Relaxed structures from a DFT study of O on As's site next to interstitial H in AlAs (F-43m)

They can include metastable forms and reference structures, such as a clean host or a free molecule. Learned potentials proposed many of the starting structures, and made any amorphous part.

A periodic cell (Al128As127HO), relaxed in DD-r2SCAN (12.1% exact exchange):
257
Lattice="-11.335 11.335 11.335 11.335 -11.335 11.335 11.335 11.335 -11.335" pbc="T T T"
Al 11.357 8.586 -8.586
As 7.084 7.085 -7.085
As 12.739 7.133 -7.132
As 9.929 9.937 -7.116
Al 5.668 5.661 -5.661
Al 11.338 5.697 -5.697
Al 16.975 5.678 -5.678
Al 8.51 8.514 -5.689
Al 14.157 8.508 -5.676
Al 5.693 11.332 -5.693
As 7.1 4.252 -4.252
As 12.747 4.268 -4.268
As 18.382 4.264 -4.263
As 9.92 7.096 -4.262
As 15.568 7.095 -4.254
As 7.081 9.904 -4.256
As 4.267 12.746 -4.264
As 9.913 12.748 -4.256
As 4.229 7.039 -4.227
Al 5.693 2.834 -2.834
Al 11.343 2.841 -2.84
Al 16.988 2.834 -2.834
Al 8.511 5.672 -2.837
Al 14.161 5.673 -2.835
Al 5.66 8.477 -2.836
Al 11.334 8.509 -2.837
Al 2.843 11.333 -2.838
Al 8.497 11.327 -2.838
Al 5.671 14.168 -2.84
Al 2.83 17.015 -2.824
As 7.104 1.41 -1.41
As 12.755 1.417 -1.417
As 18.415 1.423 -1.423
As 4.187 4.129 -1.407
As 9.93 4.256 -1.417
As 15.574 4.255 -1.414
As 7.057 7.044 -1.413
As 12.749 7.093 -1.415
As 4.253 9.908 -1.421
As 9.906 9.908 -1.413
As 7.084 12.748 -1.42
As 4.252 15.587 -1.423
As 1.423 18.442 -1.414
O 2.036 1.055 -1.055
Al 2.826 2.471 -0.137
Al 5.732 -0.033 0.034
Al 11.346 -0.007 0.007
Al 17 0.007 -0.007
Al 8.519 2.831 -0.001
Al 14.164 2.84 0.013
Al 19.82 2.847 0.011
Al 5.626 5.6 -0.007
Al 11.34 5.674 0.008
Al 16.983 5.674 0.01
Al 2.831 8.49 -0.009
Al 8.485 8.479 -0.001
Al 5.668 11.329 -0.003
Al 11.328 11.332 0.002
Al 2.825 14.171 -0.012
Al 8.498 14.166 0
As 1.397 -1.29 1.29
As 1.447 4.086 1.261
As 7.132 -1.443 1.443
As 12.753 -1.433 1.434
As 18.437 -1.399 1.399
As 4.305 1.368 1.442
As 9.935 1.419 1.422
As 15.58 1.414 1.423
As 7.094 4.243 1.413
As 12.758 4.272 1.44
As 18.398 4.254 1.428
As -1.41 7.061 1.41
As 4.242 7.056 1.397
As 9.922 7.089 1.425
As 1.412 9.908 1.41
As 7.081 9.906 1.418
As -1.429 12.749 1.427
As 4.234 12.746 1.398
As 9.913 12.749 1.421
As 1.411 15.591 1.406
As 7.079 15.586 1.413
Al 19.914 0.025 2.744
Al 2.824 5.572 2.739
Al 5.672 -2.838 2.838
Al 17.02 -2.825 2.825
Al 2.837 -0.029 2.817
Al 8.527 0.001 2.846
Al 14.17 -0.008 2.843
Al 0.002 2.824 2.794
Al 5.685 2.832 2.836
Al 11.343 2.841 2.844
Al 16.993 2.835 2.843
Al 8.504 5.667 2.834
Al -0.001 8.483 2.825
Al 5.658 8.48 2.823
Al 2.827 11.328 2.824
Al 8.499 11.329 2.84
Al -0.001 14.172 2.827
Al 5.637 14.172 2.809
Al 2.822 17.011 2.827
Al 11.342 -2.858 2.858
Al 14.162 5.703 2.874
Al 11.334 8.51 2.852
Al -2.85 11.336 2.856
As 1.423 1.414 4.228
As 18.458 1.408 4.203
As -1.408 4.239 4.23
As 4.246 4.237 4.232
As 1.426 7.022 4.191
As 7.083 7.08 4.248
As -1.413 9.91 4.246
As 4.24 9.901 4.236
As 1.414 12.75 4.243
As 7.036 12.742 4.216
As -1.414 15.597 4.239
As 4.233 15.589 4.24
As 7.083 -4.254 4.254
As 12.744 -4.293 4.293
As 4.254 -1.422 4.253
As 9.933 -1.42 4.262
As 15.59 -1.431 4.255
As 7.097 1.416 4.255
As 12.757 1.416 4.259
As 9.925 4.261 4.259
As 15.58 4.257 4.263
As -4.252 7.087 4.255
As 12.761 7.145 4.313
As 9.925 9.925 4.275
As -4.277 12.748 4.291
Al 2.827 8.461 5.632
Al 8.423 14.193 5.605
Al 11.316 -5.719 5.719
Al 14.172 -2.856 5.682
Al 8.498 -2.828 5.664
Al 0.002 0.01 5.652
Al 5.667 0.005 5.665
Al 11.344 -0.002 5.678
Al -2.831 2.83 5.65
Al 2.83 2.824 5.656
Al 8.508 2.84 5.673
Al 14.169 2.837 5.678
Al -5.675 5.679 5.674
Al 0.003 5.654 5.65
Al 5.66 5.661 5.656
Al 11.338 5.685 5.681
Al -2.831 8.502 5.668
Al 8.496 8.5 5.672
Al -5.709 11.342 5.735
Al 0.005 11.327 5.662
Al 5.648 11.325 5.661
Al -2.824 14.172 5.664
Al 2.826 14.17 5.662
As 9.794 12.744 6.987
As 9.906 -4.244 7.084
As 1.411 -1.406 7.079
As 7.08 -1.413 7.085
As 12.758 -1.426 7.091
As 4.252 1.423 7.084
As 9.919 1.416 7.089
As 1.416 4.242 7.078
As -4.248 4.251 7.075
As 7.086 4.26 7.084
As 12.751 4.257 7.093
As -7.089 7.103 7.098
As -1.41 7.077 7.074
As 4.245 7.072 7.078
As 9.927 7.105 7.096
As -4.241 9.922 7.093
As 1.423 9.895 7.063
As 7.063 9.907 7.081
As 4.239 12.749 7.081
As -1.405 12.752 7.079
As 12.674 -7.197 7.197
As -7.148 12.742 7.206
Al 11.01 -8.513 8.513
Al 14.139 -5.731 8.527
Al 8.423 -5.605 8.477
Al 5.637 -2.808 8.498
Al 11.332 -2.839 8.505
Al 2.825 0.012 8.499
Al 8.498 0 8.504
Al -0.005 2.83 8.497
Al 5.671 2.84 8.502
Al 11.33 2.838 8.505
Al -2.827 5.662 8.495
Al 2.834 5.657 8.499
Al 8.504 5.685 8.505
Al -5.65 8.5 8.503
Al 0.008 8.491 8.494
Al 5.658 8.493 8.501
Al 11.337 8.541 8.511
Al -2.816 11.336 8.505
Al 2.829 11.322 8.495
Al 8.485 11.324 8.489
Al -8.509 11.472 8.864
H 11.236 -9.687 9.687
As 9.794 -6.987 9.926
As 12.747 -4.266 9.917
As 7.036 -4.215 9.928
As 4.234 -1.398 9.925
As 9.913 -1.421 9.922
As 1.412 1.423 9.923
As 7.084 1.42 9.922
As 12.747 1.412 9.912
As -1.416 4.246 9.919
As 4.267 4.264 9.925
As 9.913 4.257 9.922
As -4.238 7.08 9.92
As 1.422 7.076 9.919
As 7.123 7.133 9.927
As -1.4 9.913 9.916
As 4.245 9.913 9.921
As 10.034 10.055 9.912
As -7.03 9.893 9.967
Al 11.664 -10.963 10.963
Al 11.34 -5.701 11.32
Al 2.827 -2.824 11.342
Al 8.499 -2.84 11.341
Al 5.668 0.003 11.342
Al 11.328 -0.001 11.338
Al 2.844 2.838 11.337
Al 8.497 2.839 11.343
Al -5.668 5.67 11.331
Al 0.009 5.657 11.337
Al 5.693 5.693 11.338
Al 11.337 5.684 11.325
Al -2.808 8.489 11.334
Al 2.835 8.492 11.343
Al 8.579 8.591 11.31
Al -8.498 8.518 11.364
As 10.034 -9.911 12.615
As 9.929 7.116 12.733
As 4.24 -4.236 12.769
As 1.412 -1.409 12.763
As 7.081 -1.418 12.764
As 4.254 1.421 12.762
As 1.423 4.244 12.761
As 7.081 4.256 12.766
As -7.081 7.082 12.757
As -1.402 7.073 12.756
As 4.255 7.08 12.766
Al 8.496 -5.672 14.17
Al 5.659 -2.823 14.19
Al 2.831 0.009 14.18
Al -0.003 2.83 14.174
Al 5.66 2.837 14.193
Al -2.837 5.671 14.163
Al 2.837 5.653 14.191
Al 8.51 5.69 14.156
As 4.242 -1.397 15.615
As 1.412 1.418 15.601
As 4.229 4.228 15.632
As -1.429 4.251 15.579
Al 0.005 0.015 17.036
Al 2.824 -2.739 17.098
Al 2.804 2.808 17.066
As 1.447 -1.261 18.584

A periodic cell (Al128As127HO, charge +2), relaxed in r2SCAN:
257
Lattice="-11.3574 11.3574 11.3574 11.3574 -11.3574 11.3574 11.3574 11.3574 -11.3574" pbc="T T T"
As 12.742 9.959 -9.916
Al 11.344 8.505 -8.484
As 12.773 7.1 -7.088
As 9.927 9.941 -7.098
As 7.095 12.779 -7.096
Al 11.345 5.676 -5.672
Al 8.508 8.512 -5.679
Al 5.68 11.351 -5.682
Al 11.356 11.35 -5.674
As 12.775 4.263 -4.263
As 4.258 7.097 -4.26
As 9.928 7.096 -4.259
As 7.095 9.936 -4.259
As 12.772 9.931 -4.258
As 4.26 12.778 -4.252
Al 3.263 16.675 -3.2
Al 5.742 14.148 -2.852
Al 11.356 2.846 -2.841
Al 8.508 5.675 -2.839
Al 14.195 5.677 -2.839
Al 5.676 8.514 -2.84
Al 11.354 8.509 -2.838
Al 2.84 11.344 -2.838
Al 8.531 11.34 -2.844
As 1.416 1.429 -1.418
As 7.116 1.434 -1.431
As 12.775 1.427 -1.423
As 4.26 4.26 -1.422
As 9.937 4.264 -1.422
As 15.616 4.258 -1.421
As 7.094 7.098 -1.42
As 12.777 7.096 -1.42
As 4.259 9.936 -1.418
As 9.941 9.929 -1.416
As 7.125 12.755 -1.404
As 4.323 15.576 -1.377
Al 5.727 0.038 0.015
Al 11.365 0.01 0.003
Al 17.009 0.011 -0.003
Al 14.19 2.847 -0.004
Al 19.866 2.839 -0.006
Al 2.842 2.851 0
Al 8.526 2.852 0.005
Al 5.676 5.682 0
Al 11.351 5.685 -0.002
Al 17.034 5.678 -0.004
Al 2.834 8.517 -0.001
Al 8.508 8.521 0
Al 14.192 8.516 -0.001
Al 5.669 11.358 0.003
Al 11.357 11.352 0.002
Al 2.797 14.196 0
As 1.378 15.759 1.276
As 7.115 -1.417 1.423
As 12.773 -1.413 1.427
As 18.408 -1.4 1.44
As 4.262 1.423 1.417
As 9.939 1.425 1.422
As 15.602 1.431 1.423
As 21.285 1.42 1.423
As 1.414 4.26 1.413
As 7.096 4.261 1.42
As 12.771 4.265 1.419
As 18.452 4.259 1.418
As 4.254 7.099 1.416
As 9.928 7.1 1.419
As 1.418 9.941 1.417
As 7.092 9.942 1.425
As 12.775 9.934 1.423
As 4.244 12.798 1.41
As 9.943 12.767 1.432
Al 8.53 0.01 2.85
Al 14.195 0.003 2.843
Al 19.862 0 2.839
Al -0.001 2.844 2.833
Al 5.681 2.848 2.844
Al 11.353 2.85 2.837
Al 17.038 2.835 2.833
Al 2.832 5.682 2.832
Al 8.508 5.686 2.839
Al 14.197 5.68 2.827
Al -0.001 8.519 2.834
Al 5.666 8.524 2.836
Al 11.343 8.524 2.83
Al 2.829 11.37 2.833
Al 8.514 11.357 2.847
Al 5.671 14.199 2.839
Al -0.006 14.267 2.767
Al 2.798 17.037 2.837
Al 5.727 -2.825 2.878
Al 11.365 -2.837 2.85
Al 17.009 -2.843 2.85
Al 2.856 0.032 2.872
As 4.244 4.257 4.25
As -4.233 7.113 4.238
As 12.772 7.099 4.247
As -1.415 9.949 4.249
As 1.407 12.83 4.206
As -1.421 15.628 4.242
As 4.242 15.627 4.238
As 7.116 -4.271 4.274
As 12.775 -4.262 4.267
As 4.262 -1.423 4.262
As 9.939 -1.418 4.265
As 15.602 -1.417 4.27
As 1.408 1.425 4.265
As 7.094 1.419 4.259
As 12.763 1.425 4.264
As -1.416 4.26 4.255
As 9.927 4.258 4.262
As 15.617 4.266 4.26
As 1.418 7.102 4.252
As 7.081 7.097 4.258
As 4.249 9.949 4.252
As 9.933 9.928 4.272
As 7.09 12.779 4.258
Al -5.616 5.665 5.63
Al 11.331 5.71 5.644
Al 0.002 11.389 5.648
Al 11.356 -5.681 5.685
Al 2.842 -2.84 5.691
Al 8.526 -2.835 5.692
Al 14.19 -2.843 5.687
Al 5.681 0.004 5.687
Al 11.353 -0.003 5.689
Al -2.823 2.829 5.669
Al 2.837 2.843 5.682
Al 8.502 2.842 5.681
Al 14.212 2.818 5.658
Al 0.008 5.678 5.671
Al 5.65 5.683 5.669
Al -2.819 8.525 5.673
Al 2.83 8.528 5.671
Al 8.488 8.526 5.67
Al 14.154 8.518 5.679
Al 11.351 11.285 5.749
Al 5.666 11.363 5.675
Al -2.842 14.2 5.669
Al 2.829 14.205 5.666
Al 8.515 14.186 5.682
Al 5.669 17.033 5.677
As 12.775 -7.103 7.103
As 4.26 -4.261 7.1
As 9.937 -4.262 7.104
As 7.096 -1.42 7.101
As 12.771 -1.421 7.105
As -1.416 1.415 7.099
As 4.244 1.41 7.097
As 9.927 1.423 7.098
As 7.05 4.242 7.082
As -4.239 4.256 7.095
As 1.416 4.259 7.098
As 12.733 4.271 7.111
As -7.035 7.141 7.058
As -1.406 7.103 7.091
As 4.242 7.103 7.095
As 9.888 7.072 7.093
As -4.245 9.946 7.092
As 7.082 9.937 7.101
As 1.412 9.96 7.078
As -1.416 12.789 7.086
As 4.248 12.785 7.088
As 9.936 12.759 7.111
As -4.265 15.611 7.093
As 7.093 15.61 7.094
As 12.736 9.793 7.242
Al 11.345 -8.512 8.515
Al 8.509 -5.679 8.515
Al 14.195 -5.679 8.517
Al 5.676 -2.84 8.522
Al 11.351 -2.841 8.525
Al 2.832 -0.008 8.522
Al 8.508 -0.001 8.526
Al 0.008 2.831 8.518
Al 5.65 2.829 8.523
Al 11.331 2.805 8.55
Al -2.798 5.667 8.507
Al 2.831 5.68 8.52
Al 8.446 5.655 8.495
Al -5.6 8.508 8.533
Al 0.011 8.528 8.51
Al 5.654 8.521 8.517
Al 8.505 11.349 8.515
Al -2.82 11.366 8.513
Al 2.83 11.366 8.51
Al -5.688 14.195 8.515
Al 5.673 14.194 8.513
Al 11.22 8.377 8.664
H 12.173 6.299 9.139
O 11.893 6.961 9.801
As 9.928 -7.099 9.936
As 7.094 -4.26 9.938
As 12.777 -4.259 9.935
As 4.254 -1.423 9.939
As 9.928 -1.42 9.94
As 1.418 1.413 9.942
As 7.081 1.418 9.937
As 12.772 1.407 9.939
As -1.406 4.251 9.943
As 4.242 4.255 9.943
As 9.888 4.253 9.912
As -4.201 7.099 9.939
As 1.415 7.101 9.941
As 7.073 7.098 9.938
As -1.406 9.948 9.935
As 4.242 9.943 9.935
As -7.054 9.962 9.901
As 7.092 12.769 9.938
As 9.909 9.927 9.988
Al 11.219 5.824 11.217
Al 11.344 -11.324 11.345
Al 11.354 -5.678 11.348
Al -5.6 5.693 11.348
Al 8.508 -2.84 11.36
Al 5.666 -0.003 11.363
Al 11.343 -0.01 11.364
Al -2.819 2.834 11.365
Al 2.83 2.832 11.367
Al 8.488 2.83 11.366
Al 0.011 5.671 11.368
Al 5.654 5.677 11.36
Al -2.799 8.531 11.371
Al 2.831 8.522 11.361
Al 8.439 8.541 11.381
Al -8.181 8.841 11.68
As 4.259 -4.258 12.776
As 9.941 -4.256 12.768
As 7.092 -1.415 12.782
As 4.248 1.412 12.788
As 9.933 1.432 12.768
As 1.412 4.238 12.799
As -4.245 4.253 12.786
As 7.082 4.261 12.777
As -7.054 7.061 12.802
As -1.406 7.095 12.788
As 4.242 7.095 12.783
As 9.909 7.148 12.767
Al 8.531 -5.684 14.18
Al 5.669 -2.837 14.198
Al 2.829 -0.007 14.209
Al 8.514 0.007 14.197
Al 0.002 2.808 14.229
Al 5.666 2.836 14.203
Al -2.82 5.673 14.205
Al 2.83 5.67 14.205
Al 8.505 5.675 14.189
As 4.244 -1.43 15.638
As 7.09 1.418 15.618
As -1.416 4.246 15.629
As 4.248 4.249 15.625
As 7.092 7.098 15.609
As 1.407 1.366 15.67
Al 5.671 -0.001 17.039
Al 2.829 2.827 17.044
Al 5.673 5.673 17.034
As 4.242 1.398 18.467
Al 2.798 -0.003 19.876

A periodic cell (Al128As127HO), relaxed in r2SCAN:
257
Lattice="-11.3574 11.3574 11.3574 11.3574 -11.3574 11.3574 11.3574 11.3574 -11.3574" pbc="T T T"
Al 11.379 8.603 -8.603
As 7.098 7.099 -7.099
As 12.765 7.147 -7.147
As 9.948 9.957 -7.13
Al 5.679 5.673 -5.672
Al 11.361 5.708 -5.708
Al 17.008 5.689 -5.689
Al 8.527 8.531 -5.701
Al 14.185 8.525 -5.688
Al 5.704 11.354 -5.704
As 7.114 4.261 -4.26
As 12.772 4.277 -4.277
As 18.418 4.272 -4.272
As 9.94 7.11 -4.27
As 15.599 7.109 -4.262
As 7.095 9.924 -4.264
As 4.275 12.771 -4.272
As 9.932 12.774 -4.265
As 4.237 7.053 -4.236
Al 5.704 2.84 -2.84
Al 11.365 2.846 -2.846
Al 17.021 2.839 -2.839
Al 8.528 5.683 -2.843
Al 14.189 5.684 -2.84
Al 5.671 8.494 -2.842
Al 11.356 8.525 -2.843
Al 8.514 11.35 -2.844
Al 2.849 11.355 -2.844
Al 5.682 14.197 -2.845
Al 2.836 17.048 -2.829
As 7.118 1.413 -1.413
As 12.78 1.42 -1.419
As 18.452 1.426 -1.426
As 4.197 4.139 -1.41
As 9.95 4.265 -1.42
As 15.605 4.263 -1.416
As 7.072 7.058 -1.416
As 12.775 7.107 -1.418
As 4.262 9.928 -1.423
As 9.925 9.928 -1.416
As 7.098 12.773 -1.422
As 4.26 15.617 -1.426
As 1.426 18.479 -1.417
O 2.042 1.059 -1.059
Al 2.833 2.478 -0.137
Al 5.743 -0.033 0.033
Al 11.368 -0.007 0.007
Al 17.034 0.007 -0.007
Al 8.536 2.836 -0.001
Al 14.192 2.846 0.013
Al 19.859 2.852 0.012
Al 5.638 5.611 -0.007
Al 11.363 5.685 0.008
Al 17.016 5.686 0.01
Al 2.837 8.507 -0.009
Al 8.502 8.496 0
Al 5.679 11.351 -0.003
Al 11.35 11.355 0.002
Al 2.83 14.2 -0.012
Al 8.515 14.194 0
As 1.399 -1.291 1.291
As 1.45 4.094 1.264
As 7.146 -1.445 1.445
As 12.778 -1.436 1.437
As 18.473 -1.402 1.402
As 4.314 1.371 1.445
As 9.954 1.422 1.425
As 15.611 1.417 1.425
As 7.108 4.251 1.416
As 12.783 4.281 1.443
As 18.434 4.263 1.431
As -1.413 7.075 1.413
As 4.25 7.07 1.4
As 9.942 7.103 1.428
As 1.415 9.927 1.412
As 7.095 9.926 1.421
As -1.432 12.774 1.43
As 4.242 12.771 1.401
As 9.932 12.774 1.424
As 1.414 15.622 1.409
As 7.094 15.617 1.416
Al 2.83 5.583 2.745
Al 5.683 -2.844 2.844
Al 17.053 -2.831 2.831
Al 2.842 -0.029 2.822
Al 14.198 -0.008 2.849
Al 19.952 0.025 2.751
Al 0.002 2.83 2.799
Al 5.697 2.838 2.842
Al 17.027 2.84 2.848
Al 8.521 5.679 2.839
Al -0.001 8.5 2.83
Al 5.67 8.497 2.829
Al 2.832 11.351 2.83
Al 8.515 11.351 2.846
Al -0.001 14.2 2.832
Al 5.649 14.2 2.814
Al 2.828 17.045 2.833
Al 11.365 -2.864 2.864
Al 8.544 0.001 2.852
Al 11.366 2.846 2.85
Al 14.19 5.714 2.88
Al 11.357 8.527 2.858
Al -2.856 11.358 2.861
As 1.425 1.417 4.236
As 18.494 1.411 4.211
As -1.411 4.248 4.238
As 4.254 4.246 4.241
As 1.429 7.036 4.199
As 4.248 9.92 4.244
As 7.051 12.768 4.225
As -1.417 15.628 4.247
As 4.241 15.62 4.248
As 7.097 -4.262 4.262
As 12.77 -4.302 4.302
As 4.262 -1.424 4.261
As 9.953 -1.423 4.27
As 15.62 -1.434 4.264
As 7.112 1.418 4.263
As 12.782 1.419 4.267
As 9.945 4.269 4.267
As 15.611 4.266 4.272
As -4.26 7.101 4.263
As 7.097 7.094 4.257
As 12.786 7.159 4.321
As -1.415 9.929 4.255
As 9.944 9.944 4.283
As -4.285 12.774 4.299
As 1.417 12.775 4.251
Al 2.833 8.478 5.643
Al 8.44 14.221 5.617
Al 11.338 -5.731 5.731
Al 14.2 -2.862 5.693
Al 8.514 -2.833 5.675
Al 0.002 0.011 5.663
Al 5.678 0.005 5.676
Al 11.366 -0.002 5.69
Al -2.837 2.836 5.662
Al 2.835 2.829 5.667
Al 8.524 2.845 5.685
Al 14.197 2.842 5.69
Al -5.686 5.69 5.685
Al 0.003 5.665 5.662
Al 5.672 5.672 5.667
Al 11.361 5.696 5.692
Al -2.836 8.518 5.679
Al 8.513 8.517 5.684
Al 0.005 11.35 5.673
Al 5.659 11.347 5.672
Al -5.72 11.365 5.746
Al -2.829 14.2 5.675
Al 2.832 14.198 5.673
As 9.814 12.768 7.001
As 9.926 -4.253 7.099
As 1.414 -1.409 7.093
As 7.093 -1.416 7.098
As 12.783 -1.428 7.105
As 4.26 1.426 7.097
As 9.939 1.419 7.103
As -4.257 4.259 7.089
As 1.419 4.25 7.092
As 7.101 4.269 7.098
As 12.776 4.265 7.107
As -7.103 7.117 7.112
As -1.412 7.091 7.088
As 4.253 7.086 7.092
As 9.947 7.119 7.11
As -4.249 9.941 7.106
As 1.426 9.914 7.077
As 7.076 9.927 7.095
As -1.408 12.777 7.093
As 4.247 12.774 7.095
As 12.699 -7.212 7.212
As -7.161 12.768 7.219
Al 11.032 -8.531 8.531
Al 14.167 -5.742 8.544
Al 8.44 -5.617 8.494
Al 5.649 -2.814 8.515
Al 11.354 -2.844 8.522
Al 2.83 0.012 8.515
Al 8.515 0 8.521
Al -0.005 2.836 8.514
Al 5.682 2.845 8.518
Al 11.353 2.844 8.522
Al -2.833 5.673 8.512
Al 2.839 5.668 8.515
Al 8.521 5.696 8.522
Al -5.66 8.516 8.52
Al 0.008 8.508 8.511
Al 5.669 8.509 8.517
Al 11.36 8.558 8.528
Al 2.834 11.344 8.512
Al 8.502 11.345 8.505
Al -2.821 11.358 8.521
Al -8.524 11.494 8.88
H 11.254 -9.709 9.71
As 9.814 -7.001 9.946
As 12.772 -4.274 9.937
As 7.05 -4.224 9.947
As 4.242 -1.4 9.944
As 9.932 -1.424 9.941
As 1.415 1.426 9.943
As 7.098 1.423 9.942
As 12.773 1.415 9.931
As -1.419 4.255 9.939
As 4.275 4.273 9.944
As 9.932 4.265 9.941
As -4.246 7.094 9.939
As 1.425 7.09 9.938
As 7.137 7.146 9.947
As -1.403 9.932 9.935
As 4.253 9.932 9.941
As 10.053 10.073 9.931
As -7.043 9.913 9.987
Al 11.685 -10.982 10.982
Al 11.363 -5.712 11.343
Al 11.36 5.695 11.347
Al 8.595 8.607 11.333
Al 2.832 -2.83 11.364
Al 8.515 -2.845 11.364
Al 5.679 0.003 11.364
Al 11.35 -0.001 11.36
Al 2.849 2.844 11.36
Al 8.514 2.844 11.365
Al -5.679 5.681 11.353
Al 0.009 5.668 11.359
Al 5.704 5.704 11.361
Al -8.515 8.536 11.386
Al -2.814 8.506 11.357
Al 2.841 8.509 11.366
As 10.053 -9.931 12.642
As 4.248 -4.244 12.794
As 1.415 -1.412 12.788
As 7.095 -1.421 12.789
As 4.262 1.424 12.787
As 1.426 4.253 12.786
As 7.095 4.265 12.791
As -7.096 7.097 12.782
As -1.405 7.087 12.781
As 4.263 7.094 12.792
As 9.948 7.13 12.758
Al 8.513 -5.683 14.198
Al 5.67 -2.829 14.218
Al 2.837 0.009 14.208
Al -0.003 2.835 14.202
Al 5.671 2.842 14.221
Al -2.843 5.683 14.191
Al 2.843 5.664 14.219
Al 8.527 5.701 14.185
As 4.25 -1.4 15.645
As 1.415 1.421 15.632
As -1.431 4.259 15.61
As 4.237 4.236 15.663
Al 2.83 -2.745 17.132
Al 0.005 0.014 17.07
Al 2.809 2.813 17.1
As 1.45 -1.264 18.621
